Relaxed structures from a DFT study of these cases:
- Al on Ga's site near the interface of amorphous SiO2 on amorphous InGaZnO4
- Al on Ga's site with added H near the interface of amorphous SiO2 on amorphous InGaZnO4

They can include metastable forms and reference structures, such as a clean host or a free molecule. Learned potentials proposed many of the starting structures, and made any amorphous part.

A periodic cell (AlGa19In20O150Si35Zn20, charge -1, net moment 1 μB), relaxed in r2SCAN:
245
Lattice="11 0 0 0 11 0 0 0 26.3236" pbc="T T T"
O 4.774 10.326 0.025
Si 9.321 10.079 0.11
O 7.63 9.988 0.16
O 9.778 0.555 0.416
O 6.74 1.906 0.402
O 1.548 7.497 0.508
Zn 8.858 2.152 0.624
O 4.646 3.75 0.568
Zn 0.465 5.792 0.594
Ga 6.292 0.172 0.736
O 2.163 2.525 0.724
O 2.13 10.464 0.804
In 5.406 5.813 0.943
O 9.565 6.031 1.009
O 6.662 7.478 1.155
O 9.991 9.04 1.188
Ga 0.916 8.716 1.924
Zn 3.007 3.894 1.986
In 8.643 7.559 1.956
In 1.916 1.017 2.203
O 9.049 3.248 2.19
O 1.074 4.745 2.197
O 6.078 10.787 2.495
O 4.306 5.41 2.688
Zn 4.646 9.371 2.722
O 2.705 8.457 2.834
Ga 10.697 3.625 2.872
O 10.951 7.481 3.104
O 0.745 10.256 3.136
O 6.016 2.862 3.168
O 0.452 2.022 3.315
O 3.534 10.928 3.328
O 3.15 2.541 3.439
Zn 7.873 2.494 3.495
O 8.165 8.538 3.734
Ga 5.576 4.532 3.795
Zn 3.669 7 3.755
O 7.039 5.652 3.937
Zn 0.81 5.913 3.909
Zn 7.42 10.29 3.881
In 5.054 1.216 4.011
O 8.572 0.829 4.241
Ga 2.259 9.849 4.152
O 5.144 8.218 4.27
O 10.385 4.536 4.515
In 10.656 0.624 4.668
In 9.977 8.192 4.828
O 2.417 6.154 4.949
Zn 6.846 7.401 4.929
Ga 2.574 2.229 5.173
O 6.176 10.897 5.291
O 1.77 0.578 5.388
In 8.422 4.933 5.397
O 4.78 4.6 5.458
O 7.302 3.149 5.59
O 2.655 9.017 5.711
O 10.619 9.857 5.791
O 4.276 1.908 5.921
O 8.658 6.936 5.93
Zn 5.042 9.32 5.971
O 0.189 7.017 6.161
O 10.122 1.88 6.318
O 1.884 3.572 6.283
Ga 3.169 4.995 6.289
In 7.935 1.226 6.369
Zn 10.884 3.676 6.36
Ga 1.899 7.536 6.521
Ga 5.647 3.507 6.736
O 6.23 7.93 6.931
In 1.993 10.503 7.245
O 9.48 4.823 7.325
O 3.018 6.394 7.457
Al 10.003 6.629 7.462
O 8.19 10.49 7.495
O 6.148 1.824 7.622
O 4.255 10.148 7.57
Ga 4.516 0.969 7.66
O 6.605 4.912 7.663
Zn 10.059 9.806 7.666
O 4.022 3.914 7.91
Ga 7.551 8.798 7.881
O 2.757 1.272 8.21
O 1.594 8.639 8.19
Zn 10.375 1.672 8.345
O 9.243 8.071 8.251
Ga 2.407 3.048 8.449
Zn 5.651 6.6 8.351
O 0.326 0.008 8.477
O 8.502 2.224 8.462
Ga 7.973 4.031 8.601
O 0.568 3.279 8.74
O 0.297 6.214 8.737
Ga 6.836 1.457 9.411
In 2.257 6.96 9.398
O 4.349 7.62 9.49
Ga 10.763 4.718 9.618
O 6.848 9.049 9.588
O 5.045 0.703 9.695
In 4.764 9.602 9.715
Zn 4.85 4.119 9.836
O 6.63 3.289 9.931
O 8.931 4.884 9.955
Zn 0.942 9.654 9.973
O 3.141 3.043 10.252
O 6.252 6.065 10.436
O 3.447 5.571 10.587
O 2.851 10.113 10.743
O 7.678 0.687 10.868
In 8.365 9.61 10.874
O 10.317 10.307 10.855
In 3.158 1.123 10.954
O 1.377 8.006 11.092
Ga 7.907 5.842 11.219
O 0.521 4.986 11.297
Ga 4.755 6.733 11.307
O 9.766 2.508 11.417
Zn 2.344 4.266 11.52
O 8.952 7.292 11.659
Ga 10.575 0.887 11.8
In 7.736 2.678 11.794
O 1.274 1.591 11.948
O 4.753 8.49 12.046
In 0.125 6.907 12.335
O 5.712 2.507 12.359
Zn 10.573 3.835 12.588
O 7.604 4.65 12.601
In 2.687 8.934 12.71
O 7.562 9.467 12.802
O 3.601 1.107 13.05
O 4.553 5.714 13.081
O 9.926 0.06 13.396
O 2.172 6.868 13.397
Si 5.103 1.533 13.538
O 2.432 4.168 13.457
Zn 8.5 7.898 13.537
Ga 5.75 9.196 13.515
Zn 7.905 0.219 13.625
O 10.236 5.492 13.638
O 5.926 0.129 13.658
O 10.393 8.391 13.689
O 1.365 10.16 13.763
In 5.942 4.219 13.889
Si 3.099 5.622 13.891
In 1.891 2.024 13.967
O 8.208 2.098 13.995
O 10.852 2.69 14.135
Si 10.825 9.887 14.132
O 6.644 7.761 14.405
O 4.075 9.215 14.509
O 5.087 2.528 14.787
Si 9.456 2.542 14.957
Si 9.751 5.443 15.178
O 8.649 6.638 15.41
O 9.078 4.019 15.528
O 6.341 5.3 15.535
O 3.403 5.643 15.485
Si 6.997 6.727 15.618
O 10.353 10.024 15.696
O 2.107 2.019 15.952
O 0.029 5.674 16.128
Si 4.05 9.693 16.071
O 9.708 1.545 16.204
O 5.37 10.602 16.278
O 2.736 10.516 16.503
O 7.889 10.754 16.494
Si 9.492 0.005 16.643
Si 3.585 5.12 17.009
O 6.65 7.401 17.046
Si 2.468 1.008 17.121
O 4.392 3.745 17.067
O 4.216 8.462 17.094
Si 6.503 0.187 17.244
O 6.314 1.789 17.392
O 2.088 4.949 17.635
Si 0.571 5.505 17.626
Si 4.961 2.528 17.931
Si 5.256 7.502 17.87
O 3.785 1.418 17.996
O 4.444 6.116 17.967
O 1.268 0.949 18.206
O 9.933 10.758 18.172
O 0.55 6.996 18.274
O 10.588 4.542 18.489
O 6.44 10.545 18.733
Si 10.924 0.709 19.035
O 10.075 2.064 19.287
O 5.727 8.079 19.321
O 5.352 3.084 19.412
O 2.587 8.105 19.596
Si 1.14 7.381 19.713
Si 10.343 3.573 19.761
Si 5.854 9.605 19.9
O 4.327 9.96 20.334
O 0.289 0.031 20.448
O 3.126 4.02 20.427
O 0.151 8.398 20.491
O 1.329 6.029 20.565
O 0.661 3.513 20.685
Si 4.707 3.846 20.663
O 9.115 4.108 20.694
O 5.279 5.354 20.862
Si 3.321 8.816 20.863
Si 1.778 4.579 21.091
O 6.718 9.771 21.247
Si 0.6 9.723 21.326
O 4.046 7.646 21.734
O 2.169 9.564 21.713
O 4.958 3.002 22.018
Si 5.024 6.401 22.07
Si 8.82 3.962 22.281
O 6.485 6.963 22.418
O 7.536 3.026 22.529
O 1.93 4.724 22.685
O 10.816 9.826 22.711
O 8.903 8.037 22.844
Si 6.745 10.355 22.78
O 6.067 0.824 22.863
Si 6.103 2.423 22.997
O 10.154 3.419 23.01
O 8.537 5.41 23.006
O 8.326 10.6 23.1
Si 7.856 6.88 23.228
O 4.384 5.56 23.326
Si 9.43 9.473 23.419
O 6.085 9.349 23.83
Si 2.926 5.075 23.896
O 5.772 2.88 24.517
Si 10.573 3.444 24.584
O 2.369 6.374 24.702
O 0.749 2.362 24.812
O 2.973 3.716 24.789
O 7.585 6.922 24.833
O 9.705 9.416 24.999
O 3.003 0.944 25.109
O 2.841 9.104 25.071
O 10.913 4.938 25.166
O 9.146 3.171 25.343
Si 2.256 2.384 25.433
In 8.711 5.272 25.662
Si 2.755 7.593 25.707
In 6.19 8.464 25.654
Si 3.17 10.497 25.888
Si 5.951 3.217 26.093
O 4.306 7.29 26.187
O 6.873 4.561 26.3

A periodic cell (AlGa19In20O150Si35Zn20), relaxed in r2SCAN:
245
Lattice="11 0 0 0 11 0 0 0 26.3236" pbc="T T T"
O 6.87 4.567 0
Si 9.313 10.123 0.11
O 4.713 10.319 0.113
O 7.62 10.005 0.187
O 6.701 1.926 0.409
O 9.751 0.593 0.467
O 4.623 3.799 0.565
Zn 0.47 5.805 0.556
O 1.55 7.504 0.555
Ga 6.264 0.191 0.724
Zn 8.814 2.185 0.663
O 2.139 2.555 0.721
O 2.042 10.466 0.815
In 5.426 5.827 0.939
O 9.579 6.062 1.029
O 6.709 7.464 1.168
O 10.014 9.072 1.163
Ga 0.88 8.806 1.913
Zn 3.014 3.919 1.969
In 8.695 7.605 1.985
In 1.828 1.077 2.186
O 9.011 3.293 2.214
O 1.048 4.783 2.195
O 6.035 10.863 2.488
O 4.339 5.461 2.697
Zn 4.575 9.481 2.683
Ga 10.63 3.715 2.916
O 2.607 8.528 2.87
O 0.681 10.356 3.138
O 5.992 2.963 3.173
O 10.866 7.597 3.184
O 3.465 0.003 3.283
O 0.436 2.132 3.38
O 3.125 2.588 3.418
Zn 7.853 2.663 3.595
Zn 3.624 7.043 3.642
O 8.155 8.648 3.696
Zn 0.726 5.976 3.813
Ga 5.598 4.617 3.852
Zn 7.358 10.379 3.887
In 4.993 1.306 3.955
O 7.063 5.725 4.067
O 8.515 0.911 4.249
O 5.05 8.292 4.198
Ga 2.2 9.961 4.167
O 10.28 4.7 4.52
In 10.605 0.673 4.647
Zn 6.74 7.535 4.831
O 2.371 6.159 4.864
In 9.887 8.282 4.943
Ga 2.517 2.279 5.147
O 6.037 10.949 5.238
O 1.759 0.607 5.376
O 4.754 4.682 5.486
O 7.279 3.25 5.585
In 8.315 5.202 5.732
O 2.579 9.074 5.721
O 10.65 9.943 5.847
O 4.237 1.994 5.889
Zn 4.988 9.37 5.961
O 8.377 7.333 6.064
O 1.817 3.633 6.208
Ga 1.956 7.445 6.209
O 10.113 1.894 6.309
Zn 10.813 3.738 6.256
Ga 3.143 4.976 6.337
O 0.145 7.175 6.306
In 7.9 1.324 6.351
Ga 5.623 3.54 6.726
O 6.042 7.948 6.927
O 8.052 10.415 7.178
In 1.881 10.512 7.252
O 9.436 4.601 7.374
O 2.924 6.456 7.404
Ga 4.472 0.98 7.58
O 6.095 1.857 7.597
O 6.642 4.938 7.642
Ga 7.643 8.641 7.621
O 4.135 10.163 7.551
Zn 9.888 10.256 7.666
O 3.976 3.977 7.916
Al 10.83 7.565 8.008
O 2.736 1.304 8.152
Zn 10.407 1.837 8.339
O 1.305 8.629 8.305
O 8.465 2.118 8.44
Zn 5.736 6.631 8.401
O 0.323 0.146 8.517
Ga 2.433 3.047 8.531
O 9.389 8.431 8.455
Ga 8.019 3.982 8.575
O 0.623 3.339 8.789
O 0.439 6.266 8.972
Ga 6.811 1.433 9.397
In 2.397 6.981 9.448
O 6.899 8.973 9.381
O 4.39 7.612 9.494
Ga 10.749 4.735 9.632
In 4.847 9.59 9.625
O 5.052 0.679 9.652
O 6.648 3.273 9.9
Zn 4.889 4.11 9.89
O 8.942 4.814 9.978
Zn 0.995 9.692 10.087
O 3.207 3.005 10.286
O 6.29 6.059 10.449
O 3.516 5.536 10.611
In 8.407 9.496 10.71
O 2.914 10.085 10.699
O 7.685 0.615 10.809
O 10.336 10.278 10.854
In 3.229 1.081 10.994
O 1.464 7.989 11.149
Ga 7.947 5.799 11.23
O 0.542 4.932 11.322
O 9.792 2.457 11.386
Ga 4.812 6.683 11.385
Zn 2.363 4.237 11.532
O 9.019 7.242 11.609
Ga 10.609 0.85 11.799
In 7.761 2.622 11.766
O 1.32 1.531 11.941
O 4.783 8.44 12.063
O 5.739 2.438 12.328
In 0.198 6.852 12.364
Zn 10.567 3.796 12.585
O 7.629 4.591 12.586
O 7.577 9.405 12.652
In 2.743 8.889 12.759
O 3.65 1.05 13.081
O 4.612 5.662 13.103
O 9.966 0.017 13.39
O 2.226 6.809 13.413
Zn 7.96 0.153 13.476
Si 5.164 1.481 13.539
O 2.491 4.114 13.461
Zn 8.545 7.897 13.475
Ga 5.805 9.162 13.505
O 5.991 0.076 13.648
O 10.242 5.458 13.635
O 10.429 8.35 13.675
O 1.398 10.118 13.772
O 8.237 2.038 13.939
In 6.022 4.17 13.926
Si 3.15 5.563 13.912
In 1.917 1.978 13.969
O 10.873 2.637 14.108
Si 10.856 9.844 14.137
O 6.752 7.777 14.406
O 4.127 9.183 14.517
O 5.179 2.479 14.785
Si 9.47 2.483 14.925
Si 9.774 5.391 15.183
O 9.078 3.963 15.484
O 6.368 5.32 15.528
O 3.441 5.601 15.501
O 8.704 6.598 15.455
Si 7.06 6.729 15.633
O 10.361 9.974 15.691
O 2.158 2.005 15.944
O 0.071 5.576 16.118
Si 4.084 9.675 16.081
O 9.72 1.494 16.174
O 5.394 10.596 16.287
O 2.762 10.497 16.493
O 7.907 10.709 16.54
Si 9.508 10.961 16.645
Si 3.621 5.092 17.03
O 6.682 7.407 17.05
Si 2.499 0.99 17.118
O 4.432 3.717 17.07
O 4.244 8.445 17.106
Si 6.523 0.165 17.27
O 6.344 1.769 17.426
Si 0.598 5.464 17.628
O 2.125 4.931 17.658
Si 5.288 7.486 17.879
O 3.811 1.393 18.002
Si 4.985 2.503 17.952
O 4.489 6.092 17.974
O 1.29 0.951 18.19
O 9.976 10.733 18.167
O 0.545 6.965 18.251
O 10.616 4.508 18.5
O 6.434 10.528 18.76
Si 10.954 0.698 19.027
O 10.092 2.043 19.291
O 5.743 8.057 19.337
O 5.341 3.071 19.437
O 2.567 8.07 19.59
Si 1.108 7.368 19.697
Si 10.356 3.549 19.774
Si 5.837 9.585 19.917
O 4.301 9.926 20.325
O 0.331 0.03 20.44
O 3.122 4.071 20.443
O 0.124 8.402 20.46
O 1.267 6.025 20.573
O 0.663 3.497 20.718
Si 4.697 3.848 20.678
O 9.115 4.085 20.695
O 5.314 5.336 20.897
Si 3.3 8.78 20.856
Si 1.759 4.593 21.106
Si 0.593 9.71 21.312
O 6.671 9.76 21.285
O 4.03 7.616 21.731
O 2.151 9.515 21.723
O 4.915 2.995 22.036
Si 5.023 6.393 22.085
Si 8.799 3.961 22.276
O 7.503 3.04 22.529
O 6.466 6.988 22.456
O 1.916 4.762 22.701
O 10.796 9.835 22.691
Si 6.717 10.365 22.803
O 6.04 0.833 22.897
O 8.892 8.05 22.868
Si 6.075 2.434 23.004
O 10.119 3.409 23.028
O 8.527 5.415 22.996
O 8.301 10.615 23.099
Si 7.853 6.882 23.233
O 4.381 5.562 23.352
Si 9.416 9.498 23.41
Si 2.925 5.07 23.909
O 6.066 9.381 23.888
O 5.75 2.908 24.524
Si 10.543 3.443 24.594
O 0.718 2.359 24.826
O 2.961 3.693 24.776
O 2.384 6.342 24.777
O 7.59 6.919 24.846
O 9.695 9.479 24.995
O 2.972 0.933 25.142
O 2.821 9.094 25.105
O 10.89 4.944 25.167
Si 2.228 2.382 25.429
O 9.124 3.188 25.376
In 8.709 5.288 25.688
Si 2.756 7.589 25.75
In 6.222 8.457 25.675
Si 3.122 10.489 25.922
Si 5.927 3.239 26.094
O 4.314 7.319 26.242

A periodic cell (AlGa19In20O150Si35Zn20), relaxed in r2SCAN:
245
Lattice="11 0 0 0 11 0 0 0 26.3236" pbc="T T T"
Si 9.323 10.081 0.116
O 4.766 10.299 0.059
O 7.631 9.97 0.179
O 6.729 1.895 0.416
O 9.767 0.553 0.454
O 1.556 7.48 0.524
Zn 8.849 2.154 0.63
O 4.65 3.755 0.576
Zn 0.457 5.785 0.597
Ga 6.291 0.158 0.74
O 2.175 2.509 0.734
O 2.116 10.436 0.817
In 5.415 5.802 0.937
O 9.551 6.028 1.004
O 6.654 7.474 1.165
O 10.003 9.036 1.186
In 8.642 7.57 1.928
Ga 0.932 8.721 1.913
Zn 3.014 3.882 1.985
In 1.912 1.006 2.205
O 9.051 3.238 2.207
O 1.073 4.734 2.203
O 6.077 10.778 2.503
O 4.323 5.408 2.691
Zn 4.643 9.371 2.724
O 2.729 8.455 2.838
Ga 10.7 3.615 2.881
O 10.969 7.478 3.098
O 0.75 10.247 3.143
O 6.017 2.848 3.176
O 0.46 2.015 3.329
O 3.531 10.928 3.333
O 3.154 2.538 3.445
Zn 7.874 2.484 3.503
O 8.173 8.533 3.713
Ga 5.577 4.518 3.8
Zn 3.68 6.994 3.763
O 7.039 5.635 3.943
Zn 0.815 5.907 3.907
Zn 7.422 10.282 3.884
In 5.053 1.206 4.016
Ga 2.263 9.843 4.158
O 8.572 0.82 4.251
O 5.156 8.213 4.276
O 10.383 4.53 4.519
In 10.659 0.618 4.673
In 9.983 8.181 4.81
O 2.424 6.143 4.944
Zn 6.856 7.394 4.924
Ga 2.576 2.218 5.177
O 6.178 10.887 5.292
O 1.772 0.566 5.395
In 8.422 4.926 5.402
O 4.781 4.59 5.46
O 7.307 3.143 5.587
O 2.657 9.007 5.712
O 10.6 9.847 5.78
O 4.279 1.898 5.922
O 8.656 6.934 5.903
Zn 5.051 9.311 5.98
O 0.189 7.012 6.149
O 10.126 1.876 6.319
O 1.886 3.564 6.277
Ga 3.17 4.987 6.291
In 7.944 1.227 6.377
Zn 10.888 3.672 6.37
Ga 1.897 7.529 6.523
Ga 5.646 3.502 6.741
O 6.241 7.927 6.941
O 9.482 4.825 7.313
In 2.005 10.493 7.252
O 3.012 6.385 7.456
Al 10.013 6.624 7.457
O 8.195 10.487 7.49
O 6.151 1.821 7.618
O 4.258 10.141 7.572
Ga 4.52 0.962 7.668
O 6.611 4.908 7.654
Zn 10.066 9.797 7.662
O 4.023 3.908 7.908
Ga 7.556 8.802 7.893
O 2.757 1.269 8.201
O 9.247 8.064 8.232
O 1.587 8.632 8.183
Zn 10.376 1.665 8.351
Ga 2.408 3.042 8.449
Zn 5.67 6.601 8.371
O 0.329 0.001 8.468
O 8.505 2.225 8.455
Ga 7.969 4.028 8.608
O 0.568 3.28 8.728
O 0.305 6.206 8.726
Ga 6.832 1.459 9.412
In 2.26 6.961 9.398
O 4.349 7.62 9.486
Ga 10.765 4.718 9.618
O 6.856 9.051 9.599
O 5.042 0.7 9.687
In 4.769 9.598 9.736
Zn 4.847 4.109 9.848
O 6.629 3.289 9.926
O 8.933 4.897 9.941
Zn 0.935 9.654 9.982
O 3.136 3.037 10.247
O 6.253 6.068 10.426
O 3.45 5.564 10.576
O 2.848 10.113 10.736
O 10.309 10.319 10.846
O 7.672 0.684 10.855
In 8.36 9.617 10.908
In 3.148 1.122 10.962
O 1.376 8.004 11.085
Ga 7.907 5.839 11.219
O 0.521 4.986 11.293
Ga 4.754 6.727 11.312
O 9.76 2.511 11.408
Zn 2.343 4.265 11.52
O 8.944 7.296 11.658
Ga 10.568 0.891 11.809
In 7.731 2.657 11.811
O 1.267 1.595 11.943
O 4.755 8.494 12.036
O 5.701 2.502 12.346
In 0.128 6.908 12.34
Zn 10.565 3.838 12.586
O 7.599 4.641 12.589
In 2.688 8.933 12.72
O 7.567 9.468 12.83
O 3.594 1.103 13.047
O 4.554 5.713 13.069
O 9.915 0.057 13.394
O 2.176 6.867 13.386
Si 5.097 1.53 13.531
O 2.432 4.168 13.45
Ga 5.746 9.191 13.523
O 10.235 5.495 13.635
Zn 8.499 7.886 13.55
O 5.919 0.127 13.651
Zn 7.899 0.204 13.705
O 10.395 8.391 13.683
O 1.358 10.165 13.747
In 5.943 4.216 13.892
Si 3.101 5.62 13.888
In 1.887 2.025 13.972
O 8.203 2.097 13.998
O 10.845 2.686 14.123
Si 10.822 9.888 14.13
O 6.625 7.744 14.393
O 4.067 9.211 14.504
O 5.083 2.527 14.777
Si 9.454 2.545 14.958
Si 9.749 5.448 15.178
O 8.641 6.643 15.395
O 9.075 4.023 15.52
O 6.344 5.29 15.536
O 3.408 5.637 15.479
Si 6.987 6.722 15.617
O 10.352 10.027 15.692
O 2.1 2.02 15.952
O 0.021 5.68 16.132
Si 4.042 9.69 16.071
O 9.71 1.547 16.201
O 5.369 10.591 16.27
O 2.73 10.518 16.493
O 7.885 10.761 16.468
Si 9.491 0.007 16.642
Si 3.582 5.113 17.008
O 6.641 7.402 17.039
Si 2.459 1.006 17.122
O 4.389 3.738 17.063
O 4.207 8.458 17.092
Si 6.499 0.181 17.239
O 6.305 1.781 17.39
O 2.083 4.942 17.625
Si 0.567 5.503 17.631
Si 4.955 2.522 17.933
Si 5.248 7.499 17.869
O 3.777 1.413 17.996
O 4.441 6.11 17.962
O 1.255 0.944 18.2
O 9.918 10.761 18.172
O 0.553 6.991 18.282
O 10.584 4.539 18.493
O 6.448 10.532 18.725
Si 10.914 0.708 19.038
O 10.066 2.064 19.294
O 5.723 8.074 19.319
O 5.348 3.079 19.413
O 2.591 8.097 19.604
Si 1.143 7.375 19.721
Si 10.339 3.573 19.767
Si 5.854 9.6 19.897
O 4.327 9.959 20.329
O 0.281 0.026 20.447
O 3.122 4.009 20.434
O 0.153 8.392 20.498
O 1.331 6.023 20.577
O 0.656 3.508 20.692
Si 4.704 3.842 20.665
O 9.117 4.115 20.71
O 5.271 5.353 20.864
Si 3.323 8.816 20.865
Si 1.775 4.57 21.097
Si 0.6 9.721 21.326
O 6.712 9.765 21.25
O 4.051 7.651 21.745
O 2.17 9.568 21.714
O 4.963 3.004 22.024
Si 5.02 6.398 22.072
Si 8.825 3.957 22.294
O 6.486 6.952 22.425
O 7.541 3.021 22.543
O 1.929 4.71 22.694
O 10.816 9.824 22.713
Si 6.74 10.351 22.78
O 6.064 0.821 22.874
O 8.904 8.03 22.864
Si 6.105 2.42 23
O 10.159 3.412 23.023
O 8.539 5.399 23.046
O 8.32 10.593 23.104
Si 7.853 6.875 23.239
O 4.383 5.557 23.333
Si 9.431 9.473 23.42
O 6.078 9.35 23.84
Si 2.931 5.055 23.899
O 5.776 2.877 24.525
Si 10.575 3.429 24.594
O 2.372 6.342 24.729
O 0.748 2.345 24.833
O 2.979 3.692 24.792
O 7.573 6.92 24.847
O 9.708 9.431 25.003
O 3.003 0.92 25.131
O 2.843 9.081 25.084
O 10.912 4.923 25.183
Si 2.259 2.366 25.439
O 9.144 3.16 25.351
In 8.712 5.263 25.643
Si 2.759 7.57 25.716
In 6.188 8.456 25.652
Si 3.165 10.472 25.902
Si 5.952 3.209 26.098
O 4.313 7.277 26.198
O 6.884 4.548 26.321

A periodic cell (AlGa19In20O150Si35Zn20), relaxed in HSE06:
245
Lattice="11 0 0 0 11 0 0 0 26.3236" pbc="T T T"
O 4.771 10.329 0.003
Si 9.311 10.081 0.093
O 7.621 9.972 0.172
O 9.751 0.554 0.405
O 6.716 1.905 0.415
O 1.558 7.501 0.526
Zn 8.848 2.159 0.594
O 4.648 3.77 0.559
Zn 0.435 5.811 0.597
Ga 6.278 0.164 0.721
O 2.178 2.508 0.723
O 2.153 10.463 0.815
In 5.396 5.809 0.919
O 9.528 6.058 1
O 6.652 7.464 1.12
O 9.988 9.05 1.174
In 8.617 7.606 1.892
Ga 0.938 8.722 1.926
Zn 3.008 3.878 1.979
In 1.917 1.011 2.2
O 9.057 3.223 2.189
O 1.054 4.734 2.193
O 6.059 10.779 2.482
O 4.333 5.414 2.683
O 2.729 8.467 2.849
Zn 4.628 9.385 2.752
Ga 10.696 3.607 2.872
O 10.98 7.488 3.098
O 0.757 10.256 3.12
O 6.002 2.844 3.2
O 0.447 2.002 3.308
O 3.131 2.534 3.438
O 3.521 10.939 3.358
Zn 7.864 2.49 3.478
O 8.168 8.538 3.686
Ga 5.564 4.517 3.808
Zn 3.671 6.997 3.769
Zn 0.809 5.902 3.899
Zn 7.419 10.296 3.864
In 5.045 1.205 4.021
O 7.026 5.619 3.959
O 8.562 0.837 4.247
Ga 2.244 9.855 4.165
O 5.151 8.213 4.287
O 10.37 4.523 4.506
In 10.644 0.628 4.661
In 9.968 8.169 4.787
O 2.415 6.143 4.947
Zn 6.855 7.391 4.909
Ga 2.563 2.208 5.171
O 6.174 10.894 5.274
O 1.744 0.565 5.394
In 8.427 4.93 5.392
O 4.762 4.583 5.465
O 7.304 3.163 5.601
O 2.621 9.014 5.717
O 10.566 9.848 5.723
O 4.26 1.885 5.904
O 8.649 6.933 5.873
Zn 5.071 9.32 5.986
O 0.176 7.028 6.144
O 10.112 1.878 6.309
O 1.874 3.563 6.252
Ga 3.149 4.982 6.293
In 7.937 1.249 6.369
Zn 10.879 3.673 6.365
Ga 1.881 7.532 6.529
Ga 5.646 3.524 6.746
O 6.254 7.947 6.958
O 9.472 4.842 7.302
In 1.996 10.494 7.252
Al 10.007 6.633 7.448
O 2.975 6.375 7.46
O 8.195 10.506 7.457
Ga 4.5 0.976 7.647
O 6.128 1.836 7.608
Zn 10.06 9.802 7.606
O 4.25 10.155 7.562
O 6.592 4.913 7.676
O 3.995 3.893 7.904
Ga 7.561 8.836 7.896
O 2.738 1.269 8.169
O 9.24 8.076 8.203
O 1.595 8.64 8.19
Zn 10.359 1.664 8.342
O 8.483 2.239 8.443
Zn 5.705 6.631 8.4
Ga 2.391 3.027 8.457
O 0.312 10.991 8.451
Ga 7.958 4.035 8.607
O 0.557 3.289 8.717
O 0.297 6.22 8.723
Ga 6.795 1.492 9.402
In 2.263 6.973 9.398
O 4.345 7.641 9.495
Ga 10.764 4.732 9.61
O 6.855 9.108 9.593
O 5.018 0.712 9.676
In 4.75 9.618 9.707
Zn 4.817 4.092 9.829
O 6.612 3.307 9.929
O 8.935 4.884 9.937
Zn 0.92 9.654 9.991
O 3.109 3.018 10.252
O 6.282 6.127 10.43
O 3.473 5.566 10.561
O 2.854 10.123 10.748
O 7.652 0.724 10.829
In 8.334 9.7 10.906
O 10.295 10.344 10.856
In 3.153 1.12 11.005
O 1.378 7.995 11.091
Ga 7.922 5.835 11.218
O 0.519 4.986 11.287
Ga 4.766 6.735 11.309
O 9.764 2.491 11.442
Zn 2.347 4.287 11.512
O 8.971 7.266 11.676
In 7.74 2.653 11.813
Ga 10.585 0.887 11.859
O 1.283 1.578 11.989
O 4.745 8.482 12.062
In 0.121 6.905 12.343
O 5.724 2.495 12.353
Zn 10.569 3.836 12.593
O 7.597 4.628 12.574
In 2.694 8.91 12.728
O 7.565 9.483 12.815
O 3.612 1.137 13.071
O 4.564 5.703 13.065
O 9.93 0.032 13.424
O 2.449 4.171 13.445
O 2.192 6.857 13.382
Si 5.123 1.54 13.545
Zn 8.505 7.897 13.532
Ga 5.751 9.193 13.528
O 10.255 5.486 13.648
O 5.929 0.131 13.671
O 10.398 8.375 13.701
Zn 7.909 0.195 13.766
O 1.367 10.116 13.758
In 5.962 4.227 13.887
Si 3.117 5.618 13.888
In 1.913 2.064 13.995
O 8.234 2.09 14.005
O 10.866 2.684 14.134
Si 10.836 9.863 14.153
O 6.664 7.773 14.414
O 4.087 9.219 14.518
O 5.125 2.547 14.778
Si 9.478 2.539 14.967
Si 9.767 5.442 15.187
O 8.662 6.631 15.405
O 9.1 4.015 15.531
O 6.356 5.311 15.516
O 3.42 5.63 15.476
Si 7.017 6.73 15.622
O 10.361 10.01 15.713
O 2.112 1.996 15.966
O 0.035 5.681 16.14
Si 4.067 9.691 16.082
O 9.736 1.537 16.203
O 5.386 10.6 16.286
O 2.755 10.508 16.514
O 7.899 10.779 16.477
Si 9.508 0.004 16.653
Si 3.596 5.12 17.007
Si 2.474 0.993 17.138
O 4.392 3.74 17.072
O 6.672 7.392 17.051
O 4.243 8.456 17.091
Si 6.513 0.192 17.253
O 6.31 1.788 17.41
O 2.099 4.965 17.626
Si 0.58 5.512 17.636
Si 4.957 2.527 17.944
Si 5.278 7.496 17.869
O 3.786 1.417 18.007
O 4.463 6.114 17.953
O 1.274 0.918 18.216
O 9.928 10.761 18.182
O 0.554 6.997 18.287
O 10.604 4.542 18.494
O 6.468 10.536 18.731
Si 10.928 0.703 19.046
O 10.094 2.066 19.285
O 5.745 8.078 19.317
O 5.341 3.087 19.421
O 2.59 8.11 19.599
Si 1.149 7.381 19.722
Si 10.348 3.574 19.761
Si 5.867 9.601 19.894
O 4.34 9.956 20.32
O 0.278 0.025 20.46
O 3.118 3.997 20.465
O 0.164 8.393 20.505
O 1.35 6.029 20.567
O 0.651 3.523 20.701
Si 4.7 3.84 20.677
O 9.112 4.099 20.688
O 5.257 5.352 20.868
Si 3.328 8.824 20.856
Si 1.772 4.579 21.105
O 6.72 9.775 21.245
Si 0.61 9.721 21.331
O 4.048 7.658 21.733
O 2.181 9.581 21.706
O 4.975 3 22.027
Si 5.009 6.404 22.067
Si 8.823 3.963 22.272
O 6.472 6.955 22.422
O 7.548 3.023 22.536
O 1.91 4.739 22.7
O 10.832 9.808 22.722
O 8.897 8.034 22.838
Si 6.76 10.359 22.771
O 6.084 0.825 22.878
Si 6.118 2.422 22.999
O 10.155 3.432 23.012
O 8.534 5.41 22.993
O 8.341 10.598 23.079
Si 7.852 6.875 23.211
O 4.362 5.572 23.326
Si 9.434 9.466 23.404
O 6.109 9.356 23.83
Si 2.916 5.073 23.899
O 5.789 2.883 24.52
Si 10.563 3.465 24.582
O 2.368 6.357 24.738
O 0.731 2.383 24.837
O 2.965 3.709 24.785
O 7.581 6.913 24.818
O 9.685 9.412 24.989
O 2.977 0.936 25.102
O 2.833 9.098 25.078
O 10.884 4.956 25.175
O 9.134 3.197 25.337
Si 2.245 2.381 25.428
In 8.698 5.282 25.649
In 6.193 8.456 25.627
Si 2.755 7.592 25.714
Si 3.167 10.496 25.88
Si 5.951 3.221 26.091
O 4.308 7.294 26.19
O 6.874 4.561 26.318
